Relaxed structures from a DFT study of CH3NC(CH3)NC adsorbed on Ni(111)

They can include metastable forms and reference structures, such as a clean host or a free molecule. Learned potentials proposed many of the starting structures, and made any amorphous part.

A slab (C4H6N2Ni64, net moment 38.1 μB), relaxed in rev-vdW-DF2 with the first 32 atoms held:
76
Lattice="9.8909 0 0 -4.9455 8.5658 0 0 0 25" pbc="T T F"
Ni 0 0 6
Ni 2.473 0 6
Ni 4.946 0 6
Ni 7.418 0 6
Ni -1.236 2.141 6
Ni 1.236 2.141 6
Ni 3.709 2.141 6
Ni 6.182 2.141 6
Ni -2.473 4.283 6
Ni 0 4.283 6
Ni 2.473 4.283 6
Ni 4.946 4.283 6
Ni -3.709 6.424 6
Ni -1.236 6.424 6
Ni 1.236 6.424 6
Ni 3.709 6.424 6
Ni 0 1.428 8.019
Ni 2.473 1.428 8.019
Ni 4.946 1.428 8.019
Ni 7.418 1.428 8.019
Ni -1.236 3.569 8.019
Ni 1.236 3.569 8.019
Ni 3.709 3.569 8.019
Ni 6.182 3.569 8.019
Ni -2.473 5.71 8.019
Ni 0 5.71 8.019
Ni 2.473 5.71 8.019
Ni 4.946 5.71 8.019
Ni -3.709 7.852 8.019
Ni -1.236 7.852 8.019
Ni 1.236 7.852 8.019
Ni 3.709 7.852 8.019
Ni 1.237 0.714 10.013
Ni 3.713 0.711 10.008
Ni 6.19 0.714 10.015
Ni 8.659 0.713 10.024
Ni 2.486 2.843 10.047
Ni 4.941 2.841 10.047
Ni 0.004 2.858 10.022
Ni 7.423 2.858 10.023
Ni 1.245 4.99 10.027
Ni 3.714 4.99 10.031
Ni 6.183 4.991 10.027
Ni 2.472 7.136 10.027
Ni 4.957 7.136 10.028
Ni -1.231 5.017 10.066
Ni -2.449 7.123 10.064
Ni -0.011 7.122 10.062
Ni -1.232 2.139 12.02
Ni 1.212 2.151 12.019
Ni 6.217 2.15 12.021
Ni 0.017 4.274 12.012
Ni 2.487 4.268 12.034
Ni 4.941 4.268 12.033
Ni 7.411 4.276 12.011
Ni 1.267 6.41 12.022
Ni 3.715 6.415 12.029
Ni 6.165 6.41 12.022
Ni -2.513 8.564 12.021
Ni 0.047 8.564 12.019
Ni 2.49 8.559 12.02
Ni 4.938 8.561 12.021
Ni 3.716 2.116 12.161
Ni -1.23 6.429 12.298
C 3.712 0.586 13.273
N -1.212 6.478 14.237
N 3.714 0.245 14.506
H -0.34 4.579 14.495
H -2.114 4.605 14.593
C -1.2 5.159 14.872
C -1.225 7.554 15.011
H -1.135 5.201 15.967
C -1.233 7.492 16.518
H -2.108 6.942 16.894
H -0.332 6.993 16.905
H -1.263 8.514 16.907

A slab (C4H6N2Ni64, net moment 38 μB), relaxed in rev-vdW-DF2 with the first 32 atoms held:
76
Lattice="9.8909 0 0 -4.9455 8.5658 0 0 0 25" pbc="T T F"
Ni 0 0 6
Ni 2.473 0 6
Ni 4.946 0 6
Ni 7.418 0 6
Ni -1.236 2.141 6
Ni 1.236 2.141 6
Ni 3.709 2.141 6
Ni 6.182 2.141 6
Ni -2.473 4.283 6
Ni 0 4.283 6
Ni 2.473 4.283 6
Ni 4.946 4.283 6
Ni -3.709 6.424 6
Ni -1.236 6.424 6
Ni 1.236 6.424 6
Ni 3.709 6.424 6
Ni 0 1.428 8.019
Ni 2.473 1.428 8.019
Ni 4.946 1.428 8.019
Ni 7.418 1.428 8.019
Ni -1.236 3.569 8.019
Ni 1.236 3.569 8.019
Ni 3.709 3.569 8.019
Ni 6.182 3.569 8.019
Ni -2.473 5.71 8.019
Ni 0 5.71 8.019
Ni 2.473 5.71 8.019
Ni 4.946 5.71 8.019
Ni -3.709 7.852 8.019
Ni -1.236 7.852 8.019
Ni 1.236 7.852 8.019
Ni 3.709 7.852 8.019
Ni 1.247 0.714 10.025
Ni 6.176 0.706 10.043
Ni 8.661 0.717 10.026
Ni -0.008 2.845 10.05
Ni 2.474 2.847 10.03
Ni 4.945 2.853 10.016
Ni 7.429 2.85 10.026
Ni -1.227 4.997 10.026
Ni 1.233 4.995 10.031
Ni 3.708 4.992 10.026
Ni 6.187 4.99 10.027
Ni -2.465 7.137 10.023
Ni 2.475 7.133 10.016
Ni 4.947 7.137 10.026
Ni 3.739 0.705 10.07
Ni 0.011 7.163 10.071
Ni 2.47 0 12.012
Ni 1.23 2.138 12.031
Ni 3.705 2.161 12.019
Ni 6.176 2.186 12.026
Ni -2.465 4.316 12.023
Ni -0.001 4.271 12.032
Ni 2.471 4.279 12.029
Ni 4.944 4.291 12.021
Ni -3.705 6.42 12.021
Ni -1.23 6.414 12.011
Ni 1.254 6.407 12.021
Ni 3.721 6.412 12.021
Ni -4.908 8.548 12.022
Ni 2.513 8.528 12.029
Ni 8.642 2.13 12.166
Ni 4.955 0.004 12.298
C 7.32 1.364 13.279
N 4.985 0.06 14.238
H -2.044 8.39 14.429
N 7.025 1.19 14.512
H -1.103 6.904 14.678
C -1.116 7.99 14.875
C 5.928 0.576 15.015
H -1.162 8.154 15.959
C 5.876 0.531 16.521
H 6.795 0.978 16.913
H 5.017 1.098 16.91
H 0.848 8.066 16.892
